Relaxed surfaces of Rh2ZnSi (Fm-3m)

Miller indices refer to the conventional cell with roughly a = 5.9 Å. A slab's termination, or an adsorbate's site, needn't be the most stable one. Unless it was free, the lattice is the bulk crystal's, which may come from another functional.

A (110) slab (14 Rh, 7 Si and 7 Zn atoms), relaxed in r2SCAN:
28
Lattice="4.167 0 0 0 5.893 0 0 0 26.8409" pbc="T T F"
Zn 0 0 6.758
Si 0 2.946 7.218
Rh 2.083 1.503 7.276
Rh 2.083 4.39 7.276
Si 2.083 0 9.146
Rh 0 1.453 9.305
Zn 2.083 2.946 9.286
Rh 0 4.439 9.305
Si 0 2.946 11.294
Zn 0 0 11.352
Rh 2.083 1.468 11.363
Rh 2.083 4.425 11.363
Si 2.083 0 13.42
Rh 0 1.48 13.42
Zn 2.083 2.946 13.42
Rh 0 4.413 13.42
Zn 0 0 15.489
Rh 2.083 1.468 15.478
Si 0 2.946 15.547
Rh 2.083 4.425 15.478
Rh 0 1.453 17.536
Rh 0 4.439 17.536
Zn 2.083 2.946 17.555
Si 2.083 0 17.695
Rh 2.083 1.503 19.565
Si 0 2.946 19.623
Rh 2.083 4.39 19.565
Zn 0 0 20.083

A (110) slab with Rh2Zn6 beyond the crystal's formula (18 Rh, 8 Si and 14 Zn atoms), relaxed in r2SCAN:
40
Lattice="7.2174 0 0 2.4058 6.8046 0 0 0 26.8409" pbc="T T F"
Zn 3.677 0.196 8.869
Zn 8.299 3.266 8.87
Zn 5.923 4.351 8.965
Zn 6.015 1.627 9.124
Rh 3.588 2.772 9.309
Rh 1.273 0.782 9.388
Si 3.384 5.177 9.361
Rh 8.231 5.756 9.395
Zn 7.171 0.027 11.308
Si 2.423 1.713 11.265
Zn 4.882 3.394 11.279
Rh 4.759 0.86 11.36
Rh 7.263 2.604 11.384
Rh 2.419 4.257 11.422
Si 7.229 5.107 11.403
Rh 4.859 5.901 11.351
Zn 3.6 0.018 13.393
Rh 1.195 0.835 13.415
Si 6.014 1.701 13.42
Rh 3.617 2.567 13.426
Zn 1.212 3.385 13.448
Rh 6.013 4.24 13.422
Si 3.609 5.103 13.42
Rh 8.422 5.967 13.419
Si 7.206 5.1 15.438
Rh 4.798 5.95 15.419
Rh 4.766 0.798 15.457
Rh 7.269 2.542 15.481
Zn 4.858 3.376 15.533
Rh 2.358 4.306 15.49
Zn 7.147 0.008 15.562
Si 2.388 1.689 15.576
Rh 6.204 4.451 17.446
Rh 1.224 0.63 17.531
Rh 3.538 2.621 17.453
Si 3.833 5.03 17.48
Zn 6.014 1.775 17.717
Zn 8.511 5.856 17.876
Zn 3.73 0.136 17.971
Zn 1.134 3.206 17.972

A (110) slab with SiZn3 beyond the crystal's formula (18 Rh, 10 Si and 12 Zn atoms), relaxed in r2SCAN:
40
Lattice="7.2174 0 0 2.4058 6.8046 0 0 0 22.6739" pbc="T T F"
Zn 4.842 0.872 6.829
Zn 4.747 3.535 6.805
Zn 2.509 6.699 6.805
Si 2.209 1.742 7.196
Si 7.191 4.904 7.196
Rh 5.048 6.121 7.218
Rh 7.028 2.418 7.302
Rh 2.296 4.175 7.281
Si 3.62 5.111 9.102
Zn 3.684 0.053 9.245
Rh 1.218 0.815 9.282
Si 6.028 1.711 9.296
Rh 3.646 2.56 9.261
Zn 8.385 3.378 9.285
Rh 5.986 4.28 9.282
Rh 8.441 5.986 9.261
Rh 4.824 0.859 11.333
Si 2.406 1.701 11.337
Rh 7.205 2.543 11.341
Zn 4.795 3.426 11.337
Rh 2.393 4.244 11.344
Si 7.217 5.103 11.337
Rh 4.824 5.963 11.33
Zn 2.422 6.781 11.337
Zn 3.644 0.025 13.389
Rh 1.165 0.842 13.413
Si 6.001 1.692 13.378
Rh 3.593 2.588 13.392
Zn 8.345 3.349 13.429
Rh 5.994 4.221 13.413
Rh 8.449 5.927 13.392
Si 3.597 5.096 13.572
Rh 5.001 0.985 15.372
Rh 4.921 6.032 15.393
Si 2.602 1.66 15.478
Rh 2.17 4.086 15.456
Si 7.244 5.302 15.478
Zn 7.187 2.53 15.845
Zn 4.708 3.508 15.869
Zn 2.471 6.672 15.869

A (110) slab with Zn6 beyond the crystal's formula (20 Rh, 10 Si and 16 Zn atoms), relaxed in r2SCAN:
46
Lattice="7.2174 0 0 2.4058 6.8046 0 0 0 28.9244" pbc="T T F"
Zn 1.239 1.172 8.77
Zn 8.536 3.75 9.05
Zn 5.984 6.717 9.06
Zn 3.74 5.01 9.184
Si 5.891 1.884 9.387
Rh 3.485 2.407 9.418
Rh 6.118 4.235 9.505
Zn 9.56 6.732 10.625
Rh 4.851 0.791 11.373
Si 2.405 1.698 11.388
Rh 7.272 2.461 11.411
Zn 4.761 3.406 11.374
Rh 2.344 4.289 11.397
Si 7.229 5.11 11.351
Rh 4.778 6.026 11.414
Rh 1.198 0.843 13.434
Si 6.048 1.695 13.398
Rh 3.598 2.55 13.45
Zn 1.207 3.412 13.445
Rh 6.021 4.252 13.429
Si 3.588 5.118 13.402
Rh 8.439 5.968 13.399
Zn 6.018 6.801 13.437
Rh 4.822 0.853 15.475
Si 2.373 1.707 15.527
Rh 7.222 2.559 15.491
Zn 4.808 3.406 15.487
Rh 2.387 4.239 15.526
Si 7.238 5.089 15.522
Rh 4.806 5.955 15.495
Zn 2.402 6.795 15.479
Rh 1.148 0.942 17.513
Si 6.015 1.705 17.536
Rh 6.048 4.181 17.51
Rh 8.482 5.918 17.527
Rh 3.57 2.611 17.551
Si 3.597 5.097 17.573
Zn 6.065 6.801 17.55
Zn 1.267 3.475 18.299
Rh 4.708 5.972 19.419
Rh 4.936 0.995 19.507
Si 2.53 1.518 19.538
Zn 7.086 5.197 19.74
Zn 4.842 3.49 19.865
Zn 2.29 6.457 19.875
Zn 7.181 2.23 20.154

A (110) slab with Zn2 beyond the crystal's formula (20 Rh, 10 Si and 12 Zn atoms), relaxed in r2SCAN:
42
Lattice="4.167 0 0 0 11.7859 0 0 0 26.8409" pbc="T T F"
Zn 0 0 7.344
Zn 2.083 2.978 8.806
Zn 2.083 8.808 8.806
Rh 0 1.465 9.318
Rh 0 4.454 9.346
Si 2.083 5.893 9.293
Rh 0 7.332 9.346
Rh 0 10.321 9.318
Si 2.083 0 9.445
Si 0 2.991 11.255
Si 0 8.794 11.255
Zn 0 0 11.366
Rh 2.083 1.499 11.371
Rh 2.083 4.407 11.371
Zn 0 5.893 11.365
Rh 2.083 7.379 11.371
Rh 2.083 10.287 11.371
Si 2.083 0 13.42
Rh 0 1.484 13.42
Zn 2.083 2.956 13.42
Rh 0 4.415 13.42
Si 2.083 5.893 13.42
Rh 0 7.371 13.42
Zn 2.083 8.83 13.42
Rh 0 10.302 13.42
Zn 0 0 15.475
Rh 2.083 1.499 15.47
Rh 2.083 4.407 15.47
Zn 0 5.893 15.476
Rh 2.083 7.379 15.47
Rh 2.083 10.287 15.47
Si 0 2.991 15.586
Si 0 8.794 15.586
Si 2.083 0 17.395
Rh 0 1.465 17.523
Rh 0 4.454 17.495
Si 2.083 5.893 17.548
Rh 0 7.332 17.495
Rh 0 10.321 17.523
Zn 2.083 2.978 18.035
Zn 2.083 8.808 18.035
Zn 0 0 19.497

A (110) slab with Rh4Si4 beyond the crystal's formula (20 Rh, 12 Si and 8 Zn atoms), relaxed in r2SCAN:
40
Lattice="7.2174 0 0 2.4058 6.8046 0 0 0 22.6739" pbc="T T F"
Zn 4.812 3.402 6.763
Si 0 0 6.995
Si 2.446 1.73 7.224
Si 7.177 5.075 7.224
Rh 4.878 0.797 7.265
Rh 7.246 2.472 7.265
Rh 2.377 4.333 7.265
Rh 4.745 6.008 7.265
Si 6.008 1.71 9.206
Si 3.615 5.095 9.206
Zn 3.609 0 9.26
Rh 1.18 0.835 9.288
Rh 3.62 2.56 9.27
Zn 1.203 3.402 9.26
Rh 6.003 4.245 9.27
Rh 8.443 5.97 9.288
Zn 0 0 11.345
Rh 4.814 0.852 11.337
Si 2.406 1.701 11.337
Rh 7.215 2.55 11.337
Zn 4.812 3.402 11.329
Rh 2.408 4.255 11.337
Si 7.217 5.103 11.337
Rh 4.809 5.952 11.337
Zn 3.609 0 13.414
Rh 1.191 0.842 13.404
Rh 3.631 2.568 13.386
Zn 1.203 3.402 13.414
Rh 5.992 4.237 13.386
Rh 8.432 5.962 13.404
Si 6.021 1.692 13.468
Si 3.603 5.112 13.468
Rh 4.783 0.931 15.409
Si 2.365 1.672 15.45
Rh 7.151 2.605 15.409
Rh 2.472 4.199 15.409
Si 7.258 5.132 15.45
Rh 4.84 5.874 15.409
Si 4.812 3.402 15.679
Zn 0 0 15.91

A (110) slab with Rh4Zn4 beyond the crystal's formula (20 Rh, 8 Si and 12 Zn atoms), relaxed in r2SCAN:
40
Lattice="7.2174 0 0 2.4058 6.8046 0 0 0 22.6739" pbc="T T F"
Zn 4.952 3.502 6.85
Zn 9.483 6.705 6.85
Zn 7.217 5.103 7.051
Rh 4.749 0.981 7.281
Si 2.406 1.701 7.307
Rh 7.28 2.421 7.281
Rh 2.508 4.15 7.281
Rh 4.709 6.057 7.281
Si 6.014 1.701 9.205
Zn 8.394 3.44 9.249
Si 3.609 5.103 9.205
Zn 6.041 6.767 9.249
Rh 1.208 0.854 9.342
Rh 3.603 2.548 9.342
Rh 5.97 4.221 9.267
Rh 8.465 5.986 9.267
Rh 4.821 0.838 11.337
Si 2.406 1.701 11.337
Rh 7.208 2.564 11.337
Zn 4.825 3.412 11.337
Rh 2.397 4.266 11.337
Si 7.217 5.103 11.337
Rh 4.82 5.941 11.337
Zn 9.609 6.795 11.337
Rh 1.208 0.854 13.332
Rh 3.603 2.548 13.332
Zn 8.394 3.44 13.425
Rh 5.97 4.221 13.407
Rh 8.465 5.986 13.407
Zn 6.041 6.767 13.425
Si 6.014 1.701 13.469
Si 3.609 5.103 13.469
Rh 4.749 0.981 15.393
Si 2.406 1.701 15.367
Rh 7.28 2.421 15.393
Rh 2.508 4.15 15.393
Rh 4.709 6.057 15.393
Zn 7.217 5.103 15.622
Zn 4.952 3.502 15.824
Zn 9.483 6.705 15.824

A (110) slab with Si2Zn6 beyond the crystal's formula (16 Rh, 10 Si and 14 Zn atoms), relaxed in r2SCAN:
40
Lattice="7.2174 0 0 2.4058 6.8046 0 0 0 22.6739" pbc="T T F"
Zn 0 0 6.779
Zn 4.823 0.858 6.77
Zn 4.812 3.402 6.779
Zn 4.801 5.946 6.77
Si 2.265 1.901 7.293
Rh 7.085 2.458 7.318
Rh 2.538 4.346 7.318
Si 7.359 4.904 7.293
Zn 3.609 0 9.009
Rh 1.225 0.794 9.279
Si 6.052 1.728 9.295
Rh 3.655 2.512 9.279
Zn 1.203 3.402 9.26
Rh 5.969 4.293 9.279
Si 3.571 5.077 9.295
Rh 8.398 6.011 9.279
Zn 0 0 11.337
Rh 4.797 0.84 11.312
Si 2.406 1.701 11.337
Zn 4.812 3.402 11.337
Si 7.217 5.103 11.337
Rh 4.826 5.964 11.312
Rh 7.232 2.562 11.362
Rh 2.391 4.243 11.362
Zn 3.609 0 13.414
Rh 1.157 0.891 13.395
Si 5.977 1.674 13.379
Rh 3.586 2.608 13.395
Rh 6.037 4.196 13.395
Si 3.647 5.13 13.379
Rh 8.466 5.914 13.395
Zn 1.203 3.402 13.665
Rh 4.944 0.944 15.356
Si 2.547 1.501 15.381
Si 7.076 5.303 15.381
Rh 4.68 5.861 15.356
Zn 0 0 15.895
Zn 7.206 2.544 15.904
Zn 4.812 3.402 15.895
Zn 2.417 4.261 15.904

A (110) slab (10 Rh, 5 Si and 5 Zn atoms), relaxed in r2SCAN:
20
Lattice="4.167 0 0 0 5.893 0 0 0 22.6739" pbc="T T F"
Zn 0 0 6.8
Si 0 2.946 7.226
Rh 2.083 1.502 7.286
Rh 2.083 4.391 7.286
Si 2.083 0 9.172
Rh 0 1.457 9.289
Zn 2.083 2.946 9.297
Rh 0 4.436 9.289
Zn 0 0 11.337
Rh 2.083 1.459 11.337
Si 0 2.946 11.337
Rh 2.083 4.434 11.337
Rh 0 1.457 13.385
Zn 2.083 2.946 13.376
Rh 0 4.436 13.385
Si 2.083 0 13.502
Rh 2.083 1.502 15.388
Si 0 2.946 15.448
Rh 2.083 4.391 15.388
Zn 0 0 15.874

A (110) slab with C added as an adsorbate (1 C, 20 Rh, 10 Si and 10 Zn atoms), relaxed in r2SCAN with the first 24 atoms held:
41
Lattice="4.167 5.893 0 -4.167 5.893 0 0 0 22.6739" pbc="T T F"
Zn 0 0 5.55
Zn 0 5.893 5.55
Si 0 2.946 5.976
Rh -2.083 4.391 6.036
Rh 2.083 4.391 6.036
Rh -2.083 7.395 6.036
Rh 2.083 7.395 6.036
Si 0 8.839 5.976
Si -2.083 5.893 7.922
Si 2.083 5.893 7.922
Rh 0 1.457 8.039
Zn -2.083 2.946 8.047
Zn 2.083 2.946 8.047
Rh 0 4.436 8.039
Rh 0 7.35 8.039
Rh 0 10.329 8.039
Zn 0 0 10.087
Si 0 2.946 10.087
Rh -2.083 4.434 10.087
Rh 2.083 4.434 10.087
Zn 0 5.893 10.087
Rh -2.083 7.352 10.087
Rh 2.083 7.352 10.087
Si 0 8.839 10.087
Zn -2.065 2.946 12.124
Rh -0.011 7.347 12.094
Rh -0.011 10.332 12.094
Rh 0.03 1.451 12.204
Zn 2.067 2.946 12.17
Rh 0.03 4.442 12.204
Si -2.078 5.922 12.215
Si 2.089 5.864 12.215
Rh -2.182 4.478 14.121
Rh 1.985 7.308 14.121
Si 0.134 8.839 14.094
Si -0.452 2.946 14.321
Rh 2.327 4.349 14.255
Rh -1.84 7.437 14.255
Zn 0.058 0.198 14.714
Zn 0.058 5.695 14.714
C 1.228 2.946 15.019

A (110) slab with C added as an adsorbate (1 C, 20 Rh, 10 Si and 10 Zn atoms), relaxed in r2SCAN with the first 24 atoms held:
41
Lattice="4.167 5.893 0 -4.167 5.893 0 0 0 22.6739" pbc="T T F"
Zn 0 0 5.55
Zn 0 5.893 5.55
Si 0 2.946 5.976
Rh -2.083 4.391 6.036
Rh 2.083 4.391 6.036
Rh -2.083 7.395 6.036
Rh 2.083 7.395 6.036
Si 0 8.839 5.976
Si -2.083 5.893 7.922
Si 2.083 5.893 7.922
Rh 0 1.457 8.039
Zn -2.083 2.946 8.047
Zn 2.083 2.946 8.047
Rh 0 4.436 8.039
Rh 0 7.35 8.039
Rh 0 10.329 8.039
Zn 0 0 10.087
Si 0 2.946 10.087
Rh -2.083 4.434 10.087
Rh 2.083 4.434 10.087
Zn 0 5.893 10.087
Rh -2.083 7.352 10.087
Rh 2.083 7.352 10.087
Si 0 8.839 10.087
Zn -2.066 2.927 12.137
Zn 2.066 2.927 12.137
Rh 0 4.433 12.125
Rh 0 10.297 12.125
Rh 0 1.428 12.159
Si -2.091 5.881 12.22
Si 2.09 5.881 12.22
Rh 0 7.338 12.17
Rh -2.106 4.402 14.123
Rh 2.105 4.401 14.123
Rh -2.107 7.327 14.139
Rh 2.107 7.327 14.139
Si -0.001 8.805 14.17
Si 0 3.386 14.342
C 0 1.59 14.548
Zn 0 5.969 14.68
Zn -0.001 11.467 14.977

A (110) slab with C added as an adsorbate (1 C, 20 Rh, 10 Si and 10 Zn atoms), relaxed in r2SCAN with the first 24 atoms held:
41
Lattice="4.167 5.893 0 -4.167 5.893 0 0 0 22.6739" pbc="T T F"
Zn 0 0 5.55
Zn 0 5.893 5.55
Si 0 2.946 5.976
Rh -2.083 4.391 6.036
Rh 2.083 4.391 6.036
Rh -2.083 7.395 6.036
Rh 2.083 7.395 6.036
Si 0 8.839 5.976
Si -2.083 5.893 7.922
Si 2.083 5.893 7.922
Rh 0 1.457 8.039
Zn -2.083 2.946 8.047
Zn 2.083 2.946 8.047
Rh 0 4.436 8.039
Rh 0 7.35 8.039
Rh 0 10.329 8.039
Zn 0 0 10.087
Si 0 2.946 10.087
Rh -2.083 4.434 10.087
Rh 2.083 4.434 10.087
Zn 0 5.893 10.087
Rh -2.083 7.352 10.087
Rh 2.083 7.352 10.087
Si 0 8.839 10.087
Zn 2.083 2.96 12.109
Si -2.083 5.893 12.114
Zn 2.083 8.827 12.109
Rh 0.03 1.452 12.166
Rh -0.03 4.442 12.166
Rh -0.03 7.345 12.166
Rh 0.03 10.335 12.166
Si 2.083 5.894 12.308
Si 0 2.948 14.215
Rh 2.083 4.299 14.154
Rh -2.083 4.498 14.204
Rh -2.083 7.29 14.204
Rh 2.083 7.49 14.154
Si 0 8.841 14.215
Zn 0.198 5.895 14.792
Zn 3.969 5.895 14.792
C -2.083 5.894 15.406

A (110) slab (20 Rh, 10 Si and 10 Zn atoms), relaxed in r2SCAN with the first 24 atoms held:
40
Lattice="4.167 5.893 0 -4.167 5.893 0 0 0 22.6739" pbc="T T F"
Zn 0 0 5.55
Zn 0 5.893 5.55
Si 0 2.946 5.976
Rh -2.083 4.391 6.036
Rh 2.083 4.391 6.036
Rh -2.083 7.395 6.036
Rh 2.083 7.395 6.036
Si 0 8.839 5.976
Si -2.083 5.893 7.922
Si 2.083 5.893 7.922
Rh 0 1.457 8.039
Zn -2.083 2.946 8.047
Zn 2.083 2.946 8.047
Rh 0 4.436 8.039
Rh 0 7.35 8.039
Rh 0 10.329 8.039
Zn 0 0 10.087
Si 0 2.946 10.087
Rh -2.083 4.434 10.087
Rh 2.083 4.434 10.087
Zn 0 5.893 10.087
Rh -2.083 7.352 10.087
Rh 2.083 7.352 10.087
Si 0 8.839 10.087
Rh 0 1.455 12.139
Zn -2.083 2.946 12.126
Zn 2.083 2.946 12.126
Rh 0 4.436 12.138
Rh 0 7.349 12.138
Rh 0 10.329 12.139
Si -2.084 5.892 12.25
Si 2.083 5.892 12.25
Rh -2.083 4.389 14.139
Rh 2.082 4.39 14.139
Rh -2.084 7.397 14.138
Rh 2.084 7.397 14.138
Si 0 2.946 14.204
Si 0 8.84 14.205
Zn 0 5.894 14.619
Zn 4.167 5.892 14.618

A (110) slab with CH3 added as an adsorbate (1 C, 3 H, 20 Rh, 10 Si and 10 Zn atoms), relaxed in r2SCAN with the first 24 atoms held:
44
Lattice="4.167 5.893 0 -4.167 5.893 0 0 0 22.6739" pbc="T T F"
Zn 0 0 5.55
Zn 0 5.893 5.55
Si 0 2.946 5.976
Rh -2.083 4.391 6.036
Rh 2.083 4.391 6.036
Rh -2.083 7.395 6.036
Rh 2.083 7.395 6.036
Si 0 8.839 5.976
Si -2.083 5.893 7.922
Si 2.083 5.893 7.922
Rh 0 1.457 8.039
Zn -2.083 2.946 8.047
Zn 2.083 2.946 8.047
Rh 0 4.436 8.039
Rh 0 7.35 8.039
Rh 0 10.329 8.039
Zn 0 0 10.087
Si 0 2.946 10.087
Rh -2.083 4.434 10.087
Rh 2.083 4.434 10.087
Zn 0 5.893 10.087
Rh -2.083 7.352 10.087
Rh 2.083 7.352 10.087
Si 0 8.839 10.087
Rh 0.039 1.461 12.129
Zn -2.083 2.945 12.114
Rh 0.001 4.442 12.144
Rh -0.035 7.354 12.128
Rh -0.002 10.336 12.145
Si 2.083 5.898 12.244
Zn -2.083 8.839 12.154
Si -2.082 5.897 12.284
Rh -2.084 4.38 14.14
Rh 2.081 4.41 14.145
Rh 2.08 7.403 14.105
Si -0.02 2.929 14.189
Si 0.015 8.827 14.185
Rh -2.089 7.419 14.278
Zn 0.007 5.911 14.581
Zn 4.152 5.913 14.578
C -1.997 7.303 16.435
H -2.464 6.394 16.808
H -0.969 7.339 16.791
H -2.531 8.17 16.818

A (110) slab with CH3 added as an adsorbate (1 C, 3 H, 20 Rh, 10 Si and 10 Zn atoms), relaxed in r2SCAN with the first 24 atoms held:
44
Lattice="4.167 5.893 0 -4.167 5.893 0 0 0 22.6739" pbc="T T F"
Zn 0 0 5.55
Zn 0 5.893 5.55
Si 0 2.946 5.976
Rh -2.083 4.391 6.036
Rh 2.083 4.391 6.036
Rh -2.083 7.395 6.036
Rh 2.083 7.395 6.036
Si 0 8.839 5.976
Si -2.083 5.893 7.922
Si 2.083 5.893 7.922
Rh 0 1.457 8.039
Zn -2.083 2.946 8.047
Zn 2.083 2.946 8.047
Rh 0 4.436 8.039
Rh 0 7.35 8.039
Rh 0 10.329 8.039
Zn 0 0 10.087
Si 0 2.946 10.087
Rh -2.083 4.434 10.087
Rh 2.083 4.434 10.087
Zn 0 5.893 10.087
Rh -2.083 7.352 10.087
Rh 2.083 7.352 10.087
Si 0 8.839 10.087
Rh 0.007 1.451 12.147
Zn -2.082 2.976 12.14
Rh -0.001 4.429 12.132
Rh -0.001 7.357 12.132
Zn -2.082 8.81 12.14
Rh 0.007 10.335 12.147
Si -2.082 5.893 12.233
Si 2.088 5.893 12.255
Rh 2.098 4.347 14.124
Rh 2.098 7.439 14.124
Si 0.008 2.947 14.182
Rh -2.023 4.47 14.192
Rh -2.023 7.316 14.192
Si 0.008 8.839 14.182
Zn 0.113 5.893 14.533
Zn 4.108 5.893 14.608
C -2.646 5.893 16.136
H -2.104 5.011 16.494
H -2.104 6.775 16.494
H -3.609 5.893 16.668

A (331) slab (32 Rh, 16 Si and 16 Zn atoms), relaxed in r2SCAN:
64
Lattice="4.167 0 0 0 18.1634 0 0 0 25.1555" pbc="T T F"
Zn 0 18.137 7.172
Rh 0 7.542 7.713
Rh 2.083 16.695 7.721
Si 0 15.254 7.947
Si 2.083 6.274 7.973
Zn 2.083 3.196 8.093
Zn 0 12.309 8.15
Rh 0 4.724 8.31
Rh 2.083 13.858 8.3
Rh 0 1.828 8.911
Rh 2.083 10.945 8.94
Si 2.083 0.489 9.148
Si 0 9.525 9.109
Rh 2.083 8.152 9.593
Rh 0 17.192 9.633
Zn 0 6.667 9.949
Zn 2.083 15.734 9.962
Rh 2.083 5.232 10.24
Rh 0 14.309 10.262
Si 0 3.791 10.476
Si 2.083 12.848 10.466
Rh 2.083 2.405 10.877
Rh 0 11.481 10.882
Zn 0 0.969 11.242
Zn 2.083 10.047 11.243
Rh 0 8.616 11.583
Rh 2.083 17.694 11.581
Si 2.083 7.166 11.887
Si 0 16.217 11.931
Rh 0 5.723 12.272
Rh 2.083 14.795 12.282
Zn 2.083 4.311 12.573
Zn 0 13.375 12.582
Rh 0 2.89 12.874
Rh 2.083 11.962 12.884
Si 2.083 1.468 13.224
Si 0 10.519 13.268
Rh 2.083 9.069 13.572
Rh 0 18.154 13.574
Zn 0 7.639 13.912
Zn 2.083 16.717 13.913
Rh 2.083 6.204 14.273
Rh 0 15.281 14.279
Si 0 4.837 14.689
Si 2.083 13.894 14.679
Rh 2.083 3.377 14.894
Rh 0 12.453 14.915
Zn 0 1.952 15.194
Zn 2.083 11.019 15.206
Rh 2.083 0.494 15.522
Rh 0 9.533 15.563
Si 2.083 8.16 16.047
Si 0 17.196 16.008
Rh 0 6.741 16.215
Rh 2.083 15.857 16.244
Rh 2.083 12.962 16.845
Rh 0 3.828 16.855
Zn 2.083 5.376 17.005
Zn 0 14.489 17.062
Si 2.083 2.431 17.208
Si 0 11.411 17.182
Rh 0 0.991 17.434
Rh 2.083 10.143 17.443
Zn 2.083 17.711 17.984

A (210) slab (32 Rh, 16 Si and 16 Zn atoms), relaxed in r2SCAN:
64
Lattice="5.893 0 0 0 13.1771 0 0 0 24.8817" pbc="T T F"
Zn 0 13.073 7.192
Si 0 6.3 7.496
Zn 2.946 2.442 7.945
Zn 0 9.086 7.931
Rh 1.481 4.56 8.029
Rh 4.412 4.56 8.029
Rh 1.435 11.117 8.014
Rh 4.457 11.117 8.014
Si 0 2.731 8.587
Si 2.946 9.326 8.578
Rh 1.434 0.802 9.146
Rh 4.459 0.802 9.146
Rh 1.489 7.343 9.098
Rh 4.403 7.343 9.098
Zn 2.946 12.007 9.728
Si 2.946 5.328 9.762
Si 0 11.885 9.76
Zn 0 5.323 9.893
Rh 1.489 3.311 10.542
Rh 4.404 3.311 10.542
Rh 1.472 9.878 10.511
Rh 4.421 9.878 10.511
Si 0 7.923 11.029
Zn 0 1.331 11.139
Si 2.946 1.333 11.055
Zn 2.946 7.912 11.123
Rh 1.492 5.954 11.79
Rh 4.401 5.954 11.79
Rh 1.471 12.529 11.759
Rh 4.422 12.529 11.759
Zn 0 10.541 12.42
Si 2.946 10.55 12.419
Si 0 3.945 12.463
Zn 2.946 3.954 12.461
Rh 1.475 1.966 13.122
Rh 4.418 1.966 13.122
Rh 1.454 8.541 13.092
Rh 4.439 8.541 13.092
Zn 2.946 13.164 13.742
Zn 0 6.582 13.758
Si 0 13.162 13.826
Si 2.946 6.572 13.853
Rh 1.458 11.184 14.339
Rh 4.435 11.184 14.339
Rh 1.475 4.616 14.371
Rh 4.418 4.616 14.371
Zn 2.946 9.172 14.989
Si 2.946 2.61 15.122
Si 0 9.167 15.119
Zn 0 2.488 15.154
Rh 1.512 0.516 15.736
Rh 4.381 0.516 15.736
Rh 1.457 7.152 15.784
Rh 4.436 7.152 15.784
Si 0 5.169 16.304
Si 2.946 11.764 16.295
Rh 1.511 3.378 16.868
Rh 4.382 3.378 16.868
Rh 1.466 9.935 16.852
Rh 4.427 9.935 16.852
Zn 0 12.053 16.937
Zn 2.946 5.408 16.951
Si 2.946 8.195 17.386
Zn 2.946 1.422 17.689
